Relaxed crystal structures

SrCaPb (P4/nmm), relaxed in r2SCAN:
{"group": "P4/nmm", "origin": 2, "cell": {"a": 5.527, "c": 7.818}, "sites": [["Ca", "2a", 0.75, 0.25, 0], ["Sr", "2b", 0.75, 0.25, 0.5], ["Pb", "2c", 0.25, 0.25, 0.2361]]}
